Relaxed crystal structures

RuO(NO3)2 (P4bm), relaxed in r2SCAN+rVV10:
{"group": "P4bm", "cell": {"a": 8.223, "c": 3.645}, "sites": [["Ru", "2a", 0, 0, 0], ["N", "4c", 0.2217, 0.7217, 0.0889], ["O", "2a", 0, 0, 0.4952], ["O", "4c", 0.2965, 0.7965, 0.3155], ["O", "8d", 0.0842, 0.7667, 0.9547]]}

RuO(NO3)2 (Cmcm), relaxed in r2SCAN+rVV10:
{"group": "Cmcm", "cell": {"a": 13.097, "b": 5.505, "c": 6.665}, "sites": [["Ru", "4a", 0, 0, 0], ["O", "4c", 0, 0.1433, 0.25], ["O", "16h", 0.1119, 0.7618, 0.0809], ["N", "8g", 0.1468, 0.6869, 0.25], ["O", "8g", 0.2158, 0.5443, 0.25]]}

RuO(NO3)2 (Immm), relaxed in r2SCAN+rVV10:
{"group": "Immm", "cell": {"a": 14.812, "b": 5.07, "c": 3.653}, "sites": [["Ru", "2a", 0, 0, 0], ["O", "2c", 0, 0, 0.5], ["O", "8n", 0.1184, 0.2114, 0], ["N", "4e", 0.1681, 0, 0], ["O", "4e", 0.2482, 0, 0]]}

RuO(NO3)2 (P-1), relaxed in r2SCAN+rVV10:
{"group": "P-1", "cell": {"a": 9.907, "b": 4.869, "c": 5.843, "alpha": 94.82, "beta": 84.27, "gamma": 111.72}, "sites": [["Ru", "2i", 0.1357, -0.0168, 0.8739], ["O", "2i", 0.0208, 0.2349, -0.0626], ["O", "2i", 0.2399, 0.209, 0.1395], ["O", "2i", 0.1063, -0.105, 0.5978], ["O", "2i", 0.3653, 0.1941, 0.7369], ["O", "2i", 0.2749, 0.7619, 0.8792], ["N", "2i", 0.3905, -0.0317, 0.7837], ["O", "2i", 0.5043, -0.0637, 0.7483], ["N", "2i", 0.2048, 0.4282, 0.2624], ["O", "2i", 0.2682, 0.5193, 0.4283]]}

RuO(NO3)2 (P2/m), no spin, relaxed in r2SCAN+rVV10:
{"group": "P2/m", "cell": {"a": 10.319, "b": 4.828, "c": 6.018, "beta": 105.82}, "sites": [["Ru", "2m", 0.1498, 0, 0.0786], ["O", "2i", 0, 0.2429, 0], ["O", "2m", 0.1915, 0, 0.818], ["O", "2m", 0.1878, 0, 0.3707], ["O", "4o", 0.3523, 0.2241, 0.1751], ["N", "2m", 0.4198, 0, 0.2058], ["O", "2m", 0.5425, 0, 0.2617], ["N", "2n", 0.2465, 0.5, 0.7683], ["O", "2n", 0.3179, 0.5, 0.6657]]}

RuO(NO3)2 (C2/m), relaxed in r2SCAN+rVV10:
{"group": "C2/m", "cell": {"a": 8.934, "b": 3.645, "c": 8.489, "beta": 111.76}, "sites": [["Ru", "2a", 0, 0, 0], ["O", "2b", 0, 0.5, 0], ["O", "4i", 0.243, 0, 0.1416], ["O", "4i", 0.0685, 0, 0.2601], ["N", "4i", 0.2212, 0, 0.2856], ["O", "4i", 0.3274, 0, 0.4203]]}

RuO(NO3)2 (P-421m), relaxed in r2SCAN+rVV10:
{"group": "P-42_1m", "cell": {"a": 8.206, "c": 3.642}, "sites": [["Ru", "2a", 0, 0, 0], ["O", "2b", 0, 0, 0.5], ["N", "4e", 0.2182, 0.7182, 0.1142], ["O", "4e", 0.2918, 0.7918, 0.3445], ["O", "8f", 0.0808, 0.7636, 0.9772]]}

RuO(NO3)2 (P21/c), relaxed in r2SCAN+rVV10:
{"group": "P2_1/c", "cell": {"a": 3.642, "b": 15.706, "c": 8.248, "beta": 89.92}, "sites": [["Ru", "4e", 0.756, 0.8789, 0.8332], ["O", "4e", 0.2543, 0.8792, 0.8334], ["O", "4e", 0.7215, 0.8388, 0.0711], ["O", "4e", 0.71, 0.746, 0.2602], ["N", "4e", 0.8409, 0.7663, 0.1209], ["O", "4e", 0.0544, 0.7228, 0.0468], ["O", "4e", 0.7575, 0.0079, 0.8673], ["O", "4e", 0.7532, 0.9531, 0.6279], ["N", "4e", 0.7561, 0.0235, 0.7117], ["O", "4e", 0.7587, 0.0927, 0.6548]]}

RuO(NO3)2 (P21/c), relaxed in r2SCAN+rVV10:
{"group": "P2_1/c", "cell": {"a": 3.641, "b": 8.383, "c": 8.017, "beta": 91.74}, "sites": [["Ru", "2a", 0, 0, 0], ["O", "2b", 0.5, 0, 0], ["N", "4e", 0.0995, 0.7198, 0.219], ["O", "4e", 0.3323, 0.7903, 0.2982], ["O", "4e", 0.9542, 0.7695, 0.0806], ["O", "4e", 0.9675, 0.5829, 0.2596]]}
